Relaxed structures: P63/mmc Er(10-10) on F-43m SiGe(110)

8 cells of Er(10-10) on 7 of SiGe(110), with [1-21-1] along [1-1-4]; the film is strained by −1.3% and −2.6% in the plane and +1.2% along its normal. The learned potential PET-MAD placed the film on the substrate, for up to three pairs of terminations. DFT then relaxed up to 6 Å on each side of the interface, with the rest of the substrate held and the rest of the film rigid, and the same atoms of each slab alone.

The interface (Er64Ge84H14Si84), relaxed in r2SCAN+rVV10:
246
Lattice="3.9106 11.061 0 -11.7319 5.5305 0 0 0 50.4" pbc="T T F"
H 0.014 0.519 7.547
H -5.86 3.64 7.517
H -1.949 3.64 7.517
H -7.808 6.05 7.547
H -3.897 6.05 7.547
H 0.014 6.05 7.547
H -9.77 9.171 7.517
H -5.859 9.171 7.517
H -1.949 9.171 7.517
H 1.962 9.171 7.517
H -7.808 11.581 7.547
H -3.897 11.581 7.547
H 0.014 11.58 7.547
H -5.859 14.701 7.517
Si 0.007 1.399 8.754
Ge -1.948 2.748 8.769
Si -7.814 6.929 8.754
Si -3.903 6.929 8.754
Si 0.007 6.929 8.754
Ge -9.769 8.278 8.769
Ge -5.858 8.278 8.769
Ge -1.948 8.278 8.769
Ge 1.963 8.278 8.769
Si -7.814 12.46 8.754
Si -3.903 12.46 8.754
Si 0.007 12.46 8.754
Ge -5.858 13.809 8.769
Ge -1.948 13.809 8.769
Si -5.86 4.153 10.688
Si -1.95 4.153 10.688
Ge -11.725 5.533 10.689
Ge -7.814 5.533 10.689
Ge -3.903 5.533 10.689
Ge 0.007 5.533 10.689
Si -9.771 9.684 10.688
Si -5.86 9.684 10.688
Si -1.95 9.684 10.688
Si 1.961 9.684 10.688
Ge -7.814 11.063 10.689
Ge -3.903 11.063 10.689
Ge 0.007 11.063 10.689
Si -5.86 15.214 10.688
Si 0.003 1.384 12.642
Ge -5.862 2.766 12.644
Ge -1.952 2.767 12.644
Si -7.819 6.914 12.642
Si -3.908 6.914 12.642
Si 0.003 6.914 12.642
Ge -9.773 8.297 12.644
Ge -5.862 8.297 12.644
Ge -1.951 8.297 12.644
Ge 1.959 8.297 12.644
Si -7.819 12.445 12.642
Si -3.908 12.445 12.642
Si 0.003 12.445 12.642
Ge -5.862 13.827 12.644
Ge 0 0 14.598
Si -5.866 4.148 14.598
Si -1.955 4.148 14.598
Ge -7.821 5.53 14.598
Ge -3.911 5.53 14.598
Ge 0 5.53 14.598
Si -9.777 9.678 14.598
Si -5.866 9.678 14.598
Si -1.955 9.678 14.598
Si 1.955 9.678 14.598
Ge -7.821 11.061 14.598
Ge -3.911 11.061 14.598
Ge 0 11.061 14.598
Si -5.866 15.209 14.598
Si 0 1.383 16.553
Ge -5.866 2.765 16.553
Ge -1.955 2.765 16.553
Si -7.821 6.913 16.553
Si -3.911 6.913 16.553
Si 0 6.913 16.553
Ge -9.777 8.296 16.553
Ge -5.866 8.296 16.553
Ge -1.955 8.296 16.553
Ge 1.955 8.296 16.553
Si -7.821 12.444 16.553
Si -3.911 12.444 16.553
Si 0 12.444 16.553
Ge -5.866 13.826 16.553
Ge 0 0 18.508
Si -5.866 4.148 18.508
Si -1.955 4.148 18.508
Ge -7.821 5.53 18.508
Ge -3.911 5.53 18.508
Ge 0 5.53 18.508
Si -9.777 9.678 18.508
Si -5.866 9.678 18.508
Si -1.955 9.678 18.508
Si 1.955 9.678 18.508
Ge -7.821 11.061 18.508
Ge -3.911 11.061 18.508
Ge 0 11.061 18.508
Si -5.866 15.209 18.508
Si 0 1.383 20.464
Ge -5.866 2.765 20.464
Ge -1.955 2.765 20.464
Si -7.821 6.913 20.464
Si -3.911 6.913 20.464
Si 0 6.913 20.464
Ge -9.777 8.296 20.464
Ge -5.866 8.296 20.464
Ge -1.955 8.296 20.464
Ge 1.955 8.296 20.464
Si -7.821 12.444 20.464
Si -3.911 12.444 20.464
Si 0 12.444 20.464
Ge -5.866 13.826 20.464
Ge 0 0 22.419
Si -5.866 4.148 22.419
Si -1.955 4.148 22.419
Ge -7.821 5.53 22.419
Ge -3.911 5.53 22.419
Ge 0 5.53 22.419
Si -9.777 9.678 22.419
Si -5.866 9.678 22.419
Si -1.955 9.678 22.419
Si 1.955 9.678 22.419
Ge -7.821 11.061 22.419
Ge -3.911 11.061 22.419
Ge 0 11.061 22.419
Si -5.866 15.209 22.419
Si 0 1.383 24.374
Ge -5.866 2.765 24.374
Ge -1.955 2.765 24.374
Si -7.821 6.913 24.374
Si -3.911 6.913 24.374
Si 0 6.913 24.374
Ge -9.777 8.296 24.374
Ge -5.866 8.296 24.374
Ge -1.955 8.296 24.374
Ge 1.955 8.296 24.374
Si -7.821 12.444 24.374
Si -3.911 12.444 24.374
Si 0 12.444 24.374
Ge -5.866 13.826 24.374
Ge -7.795 5.5 26.28
Ge -3.94 5.532 26.347
Ge -0.036 5.536 26.347
Si 1.964 9.65 26.33
Si -9.819 9.715 26.269
Si -5.878 9.688 26.323
Si -1.956 9.686 26.337
Ge -3.923 11.032 26.278
Ge 0.022 11.047 26.303
Ge -7.834 11.05 26.323
Si -5.851 15.217 26.303
Ge -7.824 16.571 26.341
Si -5.856 4.102 26.419
Si -1.98 4.138 26.384
Si -7.917 7.113 28.015
Ge -2.016 8.242 28.241
Ge -9.913 8.452 28.222
Si -3.904 12.357 28.238
Ge -5.837 13.818 28.235
Si 0.035 1.346 28.298
Si -4.002 6.834 28.34
Ge 1.946 8.218 28.261
Ge -5.887 8.37 28.314
Si -7.785 12.432 28.281
Si 0.03 12.371 28.292
Ge -1.863 2.797 28.418
Si -0.059 6.867 28.358
Ge -1.975 13.75 28.443
Ge -8.008 5.914 29.989
Ge -3.727 10.924 30.145
Si 2.078 9.597 30.191
Ge -0.036 10.92 30.224
Si -5.883 15.199 30.189
Ge -0.001 0.119 30.393
Si -1.943 9.37 30.394
Ge -7.509 11.478 30.443
Si -5.897 9.582 30.514
Si -1.191 3.775 30.673
Ge -0.432 6.128 30.673
Er -8.734 8.723 30.683
Er -3.76 2.759 30.866
Si -2.663 13.957 30.889
Ge -5.854 5.229 30.965
Er -3.323 6.482 30.996
Er -5.106 12.786 31.734
Er 1.939 7.088 31.752
Si 0.933 4.442 32.024
Er -8.534 5.076 32.499
Er -4.022 9.56 32.6
Er 1.467 10.735 32.636
Er -1.768 11.69 32.647
Er 0.157 1.864 32.78
Er -6.392 7.374 32.888
Er -7.521 14.664 32.854
Er -1.046 8.195 33.014
Er -7.308 10.69 33.148
Er -1.645 4.69 33.266
Er -5.625 3.887 33.432
Er 1.579 5.12 34.863
Er -3.204 1.542 34.965
Er -9.154 7.337 35.083
Er -3.878 7.716 35.142
Er 1.467 8.622 35.104
Er -4.474 11.493 35.083
Er -5.045 14.748 35.245
Er -3.555 4.618 35.632
Er 3.81 10.865 35.887
Er -1.544 10.07 35.956
Er -7.521 12.706 36.032
Er -6.517 5.842 36.204
Er -6.796 9.309 36.167
Er -0.599 3.111 36.29
Er -0.996 6.623 36.277
Er -2.087 13.478 36.414
Er -3.265 2.785 38.236
Er -9.132 5.55 38.236
Er -3.754 6.242 38.236
Er 1.623 6.933 38.236
Er -9.62 9.007 38.236
Er -4.243 9.698 38.236
Er 1.134 10.39 38.236
Er -4.732 13.155 38.236
Er -0.335 1.406 39.376
Er -6.2 4.171 39.376
Er -0.823 4.863 39.376
Er -6.689 7.628 39.376
Er -1.312 8.319 39.376
Er -7.178 11.085 39.376
Er -1.801 11.776 39.376
Er -7.667 14.541 39.376
Er -3.512 4.511 41.343
Er -9.378 7.277 41.343
Er -4.001 7.968 41.343
Er 1.376 8.659 41.343
Er -9.867 10.733 41.343
Er -4.49 11.425 41.343
Er 0.887 12.116 41.343
Er -4.979 14.881 41.343
Er -0.581 3.131 42.544
Er -6.447 5.896 42.544
Er -1.07 6.588 42.544
Er -6.936 9.353 42.544
Er -1.559 10.044 42.544
Er -7.425 12.81 42.544
Er -2.048 13.501 42.544
Er -7.913 16.266 42.544

The strained slab of P63/mmc Er(10-10) alone (Er64), relaxed in r2SCAN+rVV10:
64
Lattice="3.9106 11.061 0 -11.7319 5.5305 0 0 0 24" pbc="T T F"
Er -3.303 2.708 6.867
Er -9.171 5.473 6.867
Er -3.794 6.165 6.867
Er 1.586 6.856 6.867
Er -9.658 8.93 6.867
Er -4.284 9.621 6.867
Er 1.098 10.313 6.867
Er -4.773 13.078 6.867
Er -0.37 1.326 8.008
Er -6.237 4.09 8.006
Er -0.859 4.783 8.006
Er -6.726 7.546 8.008
Er -1.349 8.239 8.005
Er -7.215 11.003 8.008
Er -1.837 11.695 8.005
Er -7.703 14.46 8.009
Er -3.548 4.437 9.868
Er -9.414 7.202 9.869
Er -4.037 7.894 9.868
Er 1.34 8.584 9.868
Er -9.903 10.658 9.869
Er -4.525 11.35 9.868
Er 0.851 12.041 9.868
Er -5.015 14.807 9.869
Er -0.615 3.055 10.992
Er -6.48 5.819 10.992
Er -1.104 6.511 10.991
Er -6.969 9.276 10.992
Er -1.592 9.968 10.991
Er -7.458 12.733 10.992
Er -2.081 13.424 10.991
Er -7.948 16.19 10.992
Er -3.302 2.707 13.075
Er -9.168 5.472 13.075
Er -3.791 6.163 13.075
Er 1.586 6.855 13.075
Er -9.657 8.928 13.075
Er -4.28 9.62 13.075
Er 1.097 10.311 13.075
Er -4.769 13.076 13.075
Er -0.371 1.328 14.215
Er -6.237 4.093 14.215
Er -0.86 4.784 14.215
Er -6.726 7.55 14.215
Er -1.349 8.241 14.215
Er -7.215 11.006 14.215
Er -1.838 11.697 14.215
Er -7.704 14.463 14.215
Er -3.549 4.433 16.182
Er -9.415 7.198 16.182
Er -4.037 7.889 16.182
Er 1.34 8.581 16.182
Er -9.903 10.655 16.182
Er -4.526 11.346 16.182
Er 0.851 12.037 16.182
Er -5.015 14.803 16.182
Er -0.618 3.053 17.382
Er -6.484 5.818 17.382
Er -1.107 6.509 17.382
Er -6.973 9.274 17.382
Er -1.595 9.966 17.382
Er -7.461 12.731 17.382
Er -2.084 13.422 17.382
Er -7.95 16.188 17.382
